Relaxed point defects in MgZnLi2As2 (I-42d)

Each is one defect in a periodic cell, named by the atoms that it adds and removes. Nearby atoms may have rearranged, and its site needn't be the most stable one. Unless it was free, the lattice is the bulk crystal's, which may come from another functional.

One interstitial H atom (As20HLi20Mg10Zn10, charge +1), loosely relaxed in r2SCAN:
61
Lattice="9.0692 3.0231 -6.0309 -3.0231 9.0692 -6.0309 9.0692 3.0231 6.0309" pbc="T T T"
Mg 6.052 9.064 -9.06
Zn 9.423 11.726 -8.705
As 4.53 7.519 -7.542
As 7.561 10.64 -7.53
As 10.601 13.543 -7.529
Li 8.85 6.23 -6.209
Zn 6.002 6.057 -6.032
Li -0.005 9.1 -5.999
Mg 3.033 9.1 -6.037
Li 6.042 9.079 -5.998
Mg 9.086 9.105 -6.006
Li 12.094 9.109 -5.991
Li 9.054 12.127 -5.987
Zn 12.126 12.088 -6.01
As 10.503 4.745 -4.719
As 4.59 4.539 -4.528
As 1.465 7.559 -4.535
As 7.471 7.601 -4.528
As 4.607 10.608 -4.541
As 10.647 10.61 -4.513
As 13.56 13.616 -4.518
H 11.373 3.99 -3.658
Li 0.004 5.968 -3.085
Li 6.034 6.06 -3.066
Li 12.087 6.095 -3.06
Li 3.017 3.039 -2.99
Zn 6.054 3.04 -3.021
Li 9.067 3.039 -2.991
Mg 3.036 6.055 -3.016
Mg 9.003 6.137 -2.999
Li 3.123 9.11 -2.993
Zn 6.048 9.096 -3.015
Li 9.083 9.109 -2.977
Zn 12.09 9.096 -3.017
Li 15.096 9.082 -2.987
Mg 9.075 12.114 -3
Li 12.099 12.121 -3.049
As 4.541 1.599 -1.511
As 1.501 4.501 -1.518
As 7.573 4.49 -1.524
As 4.544 7.627 -1.51
As 10.584 7.632 -1.511
As 16.604 7.622 -1.521
As 7.567 10.533 -1.503
Zn 3.086 3.126 -0.081
Mg 5.995 12.062 -0.061
Li 6.066 3.043 -0.05
Zn 9.075 3.063 0.007
Mg 6.052 6.05 -0.016
Li 9.074 6.053 0.033
Mg 12.083 6.058 0.001
Li 6.059 9.067 -0.041
Zn 9.045 9.053 -0.002
Li 12.109 9.073 -0.041
Li 15.117 6.056 0.055
As 10.525 4.549 1.513
As 4.473 4.556 1.499
As 7.609 7.55 1.498
Mg 6.045 3.033 2.986
Li 9.076 3.035 2.963
Zn 9.063 6.036 2.991

One interstitial H atom (As20HLi20Mg10Zn10, charge -1), relaxed in r2SCAN:
61
Lattice="9.0692 3.0231 -6.0309 -3.0231 9.0692 -6.0309 9.0692 3.0231 6.0309" pbc="T T T"
Mg 5.946 8.889 -9.236
Li 5.987 12.065 -8.995
Zn 9.032 12.083 -9.04
As 7.514 10.601 -7.582
As 4.511 7.486 -7.484
As 10.568 13.55 -7.544
Li 9.061 6.054 -6.077
Li 9.052 12.073 -6.093
Zn 6.032 6.055 -6.029
Li -0.018 9.069 -5.991
Mg 3.023 9.085 -6.028
Li 6.035 9.069 -6.04
Mg 9.061 9.071 -6.039
Li 12.143 9.122 -5.95
Zn 12.097 12.097 -6.028
As 4.58 4.547 -4.517
As 10.605 4.523 -4.523
As 1.459 7.589 -4.521
As 7.491 7.562 -4.527
As 4.598 10.602 -4.538
As 10.623 10.573 -4.527
H 14.082 10.588 -4.532
As 13.505 13.67 -4.53
Li 12.076 6.02 -3.052
Li 15.027 9.14 -3.063
Li 12.127 12.04 -3.097
Li 3.033 3.023 -2.973
Zn 6.041 3.053 -2.999
Mg 9.044 6.036 -3.01
Li 0.007 6.078 -3.036
Mg 3.013 6.061 -3.017
Li 6.029 6.068 -3.01
Li 3.008 9.098 -3
Zn 6.029 9.08 -3.031
Li 9.06 9.061 -2.972
Zn 12.115 9.053 -3.028
Mg 9.071 12.071 -3.01
As 4.512 7.648 -1.57
As 4.533 1.563 -1.513
As 1.54 4.481 -1.481
As 7.514 4.525 -1.466
As 10.59 7.606 -1.529
As 16.62 7.645 -1.537
As 7.543 10.504 -1.491
Zn 3.013 3 0.015
Zn 9.06 3.024 -0.03
Li 6.021 3.069 -0.039
Li 9.081 6.014 0.022
Mg 12.093 6.044 0.001
Mg 18.109 6.048 -0.015
Li 15.101 6.085 0.021
Li 5.955 9.011 0.041
Zn 9.12 9.061 0.001
Li 12.069 9.071 -0.027
Mg 5.952 6.233 0.179
As 4.451 4.472 1.51
As 10.554 4.507 1.501
As 7.831 7.555 1.512
Mg 6.042 3.033 3.01
Li 9.074 3.032 2.97
Zn 9.144 6.056 3.008

One interstitial H atom (As48HLi48Mg24Zn24, atomic moments summing to 0.5 μB), relaxed in r2SCAN:
145
Lattice="-9.0692 -9.0692 -6.0309 9.0692 -9.0692 -6.0309 6.0462 -6.0462 12.0619" pbc="T T T"
As 1.569 -16.625 -10.551
Li -3.02 -15.116 -9.091
Li 3.022 -15.111 -9.086
Mg 0 -15.115 -9.044
As 1.507 -19.607 -7.552
As -4.526 -13.545 -7.548
As 1.512 -13.544 -7.537
Li 3.02 -18.143 -6.076
Zn -5.995 -12.051 -6.074
Li -3.012 -12.093 -6.071
Li 3.026 -12.091 -6.07
Mg -3.016 -15.111 -6.027
Li 0.004 -15.115 -5.992
Mg 3.027 -15.114 -6.03
Li 6.056 -15.102 -5.989
Zn 0.003 -12.091 -6.027
Zn 6.049 -12.092 -6.033
Li -6.047 -9.058 -5.988
Li 0.001 -9.068 -5.992
Li 6.041 -9.062 -5.996
Mg 9.064 -9.068 -6.024
As 4.589 -19.652 -4.523
As 1.455 -16.63 -4.526
As -1.451 -13.604 -4.521
As 4.596 -13.602 -4.522
As -4.585 -10.573 -4.523
As 1.452 -10.58 -4.52
As 7.486 -10.561 -4.519
As -1.451 -7.557 -4.524
As 4.588 -7.553 -4.523
Li 0.003 -18.138 -3.055
Li 6.041 -18.142 -3.051
Li 0.003 -12.092 -3.053
Li 6.055 -12.101 -3.057
Li -0.003 -6.043 -3.05
Mg 3.023 -18.137 -3.013
Li -3.012 -15.115 -2.976
Zn 0.006 -15.118 -3.018
Li 3.026 -15.116 -2.976
Zn 6.048 -15.114 -3.01
Mg -3.016 -12.094 -3.019
Mg 3.027 -12.092 -3.016
Mg 9.045 -12.127 -3.049
Li -6.028 -12.05 -3.018
Zn -6.052 -9.065 -3.012
Li -3.019 -9.065 -2.976
Zn -0.002 -9.067 -3.01
Li 3.017 -9.064 -2.973
Zn 6.04 -9.062 -3.012
Li 9.065 -9.076 -2.977
Mg -3.026 -6.043 -3.023
Mg 3.014 -6.045 -3.023
As 4.539 -22.614 -1.51
As -1.51 -16.567 -1.508
As 4.53 -16.571 -1.502
As 1.51 -13.664 -1.508
As 7.552 -13.667 -1.485
As -1.513 -10.525 -1.508
As 4.535 -10.518 -1.505
As -4.538 -7.619 -1.514
As 1.501 -7.602 -1.497
As 7.556 -7.614 -1.504
As -1.516 -4.473 -1.531
Zn 3.026 -21.163 -0.004
Li 6.049 -21.162 -0.04
Li 3.021 -18.139 0.039
Mg 6.045 -18.138 -0.001
Li 9.068 -18.135 0.035
Zn -3.017 -15.118 0.007
Li 0.002 -15.116 -0.037
Zn 3.022 -15.117 0.006
Li 6.041 -15.118 -0.031
Zn 9.067 -15.115 0.005
Li -3.022 -12.091 0.044
Mg -0.001 -12.093 0.001
Li 3.023 -12.094 0.038
Mg 6.044 -12.092 0.007
Li 9.068 -12.094 0.033
Mg 12.083 -12.091 0.009
Zn -3.029 -9.069 -0.001
Li -0.004 -9.062 -0.037
Zn 3.016 -9.078 -0.008
Li 6.053 -9.073 -0.038
Zn 9.076 -9.074 -0.005
Li 3.04 -6.088 0.001
Mg -0.024 -6.009 0.033
Li -0.041 -3.051 0.001
As 4.48 -19.654 1.505
As 1.566 -16.628 1.513
As 7.615 -16.629 1.509
As -1.567 -13.607 1.512
As 4.471 -13.604 1.513
As 10.521 -13.604 1.513
As 1.569 -10.582 1.507
As 7.621 -10.58 1.51
As -1.582 -7.575 1.507
As 4.483 -7.568 1.506
H -0.522 -4.53 1.503
As 1.717 -4.532 1.508
Zn 3.031 -18.14 3.005
Zn 9.066 -18.135 3.015
Mg -0.002 -15.116 3.021
Li 3.02 -15.115 2.979
Mg 6.046 -15.114 3.015
Li 9.067 -15.114 2.977
Mg 12.09 -15.113 3.018
Zn -3.02 -12.094 3.016
Zn 3.017 -12.096 3.018
Zn 9.068 -12.092 3.018
Mg -0.003 -9.068 3.011
Li 3.023 -9.079 2.971
Mg 6.054 -9.077 3.019
Li -0.037 -6.017 3.016
Li 6.047 -18.139 3.053
Li 0 -12.093 3.055
Li 6.043 -12.092 3.054
Li 12.092 -12.092 3.056
Zn 3.072 -6.09 3.054
As 4.533 -16.687 4.522
As 10.576 -16.683 4.52
As 1.508 -13.546 4.527
As 7.556 -13.544 4.523
As -1.512 -10.638 4.522
As 4.529 -10.639 4.522
As 10.579 -10.64 4.523
As 1.516 -7.495 4.52
As 4.539 -4.594 4.53
Mg 3.028 -15.107 6.029
Mg 9.067 -15.114 6.03
Zn -0.005 -12.086 6.031
Li 3.02 -12.09 5.993
Zn 6.042 -12.092 6.029
Li 9.067 -12.091 5.99
Mg 3.019 -9.067 6.029
Mg 9.068 -9.071 6.031
Li 3.02 -6.041 6.002
Li 6.042 -9.068 6.069
As 1.448 -10.578 7.535
As 7.496 -10.58 7.535
As 4.59 -7.552 7.536
Zn 6.041 -9.068 9.044
Li 6.046 -6.046 9.009
Li 3.016 -9.065 9.077
Li 9.066 -9.073 9.075
As 7.557 -7.621 10.557
